Relaxed crystal structures

MgV2O6 (C2/m), relaxed in PBE:
{"group": "C2/m", "cell": {"a": 10.331, "b": 3.13, "c": 8.904, "beta": 109.17}, "sites": [["Mg", "2a", 0, 0, 0], ["V", "4i", 0.2147, 0, 0.7386], ["O", "4i", 0.8924, 0, 0.1611], ["O", "4i", 0.3755, 0, 0.872], ["O", "4i", 0.3074, 0, 0.3677]]}

MgV2O6 (I4/mmm), relaxed in PBE:
{"group": "I4/mmm", "cell": {"a": 10.073, "c": 10.011}, "sites": [["Mg", "4d", 0, 0.5, 0.25], ["V", "8i", 0.2467, 0, 0], ["O", "8h", 0.1429, 0.1429, 0], ["O", "16n", 0, 0.3416, 0.1358]]}

MgMo2O7 (P42/m), relaxed in PBE:
{"group": "P4_2/m", "cell": {"a": 8.289, "c": 10.579}, "sites": [["Mg", "2e", 0, 0, 0.25], ["Mo", "4j", 0.2921, 0.907, 0], ["O", "2d", 0.5, 0, 0], ["O", "4j", 0.3082, 0.7028, 0], ["O", "8k", 0.1839, 0.9662, 0.1365]]}

MgCr2O7 (P42/m), relaxed in PBE:
{"group": "P4_2/m", "cell": {"a": 7.924, "c": 10.251}, "sites": [["Mg", "2e", 0, 0, 0.25], ["Cr", "4j", 0.2942, 0.9202, 0], ["O", "2d", 0.5, 0, 0], ["O", "4j", 0.301, 0.7211, 0], ["O", "8k", 0.1942, 0.9857, 0.1315]]}

MgCr2O7 (I41), relaxed in PBE:
{"group": "I4_1", "cell": {"a": 8.767, "c": 19.045}, "sites": [["Mg", "4a", 0, 0, 0.5], ["Cr", "8b", 0.1739, 0.9352, 0.3448], ["O", "4a", 0, 0, 0.3089], ["O", "8b", 0.1645, 0.9687, 0.4297], ["O", "8b", 0.3186, 0.0269, 0.3088], ["O", "8b", 0.1888, 0.7584, 0.3307]]}

MgCr2O7 (C2), relaxed in PBE:
{"group": "C2", "cell": {"a": 8.796, "b": 19.537, "c": 7.906, "beta": 102.21}, "sites": [["Mg", "2a", 0, 0.5, 0], ["Mg", "2a", 0, 0.7619, 0], ["Cr", "4c", 0.1851, 0.3483, 0.0912], ["Cr", "4c", 0.066, 0.6335, 0.7245], ["O", "2a", 0, 0.3147, 0], ["O", "2b", 0, 0.6294, 0.5], ["O", "4c", 0.1681, 0.432, 0.0735], ["O", "4c", 0.3147, 0.3193, 0.9855], ["O", "4c", 0.2316, 0.327, 0.2881], ["O", "4c", 0.0249, 0.5609, 0.8116], ["O", "4c", -0.0183, 0.6975, 0.8041], ["O", "4c", 0.2479, 0.6447, 0.7679]]}

MgTi2O5 (Cmcm), relaxed in PBE:
{"group": "Cmcm", "cell": {"a": 3.75, "b": 9.813, "c": 10.122}, "sites": [["Mg", "4c", 0, 0.1959, 0.25], ["Ti", "8f", 0, 0.1322, 0.5674], ["O", "4c", 0, 0.7843, 0.25], ["O", "8f", 0, 0.0461, 0.1127], ["O", "8f", 0, 0.314, 0.0623]]}

MgCrO4 (F-43m), no spin, relaxed in PBE:
{"group": "F-43m", "cell": {"a": 8.319}, "sites": [["Mg", "4a", 0, 0, 0], ["Cr", "4c", 0.25, 0.25, 0.25], ["O", "16e", 0.1357, 0.1357, 0.1357]]}
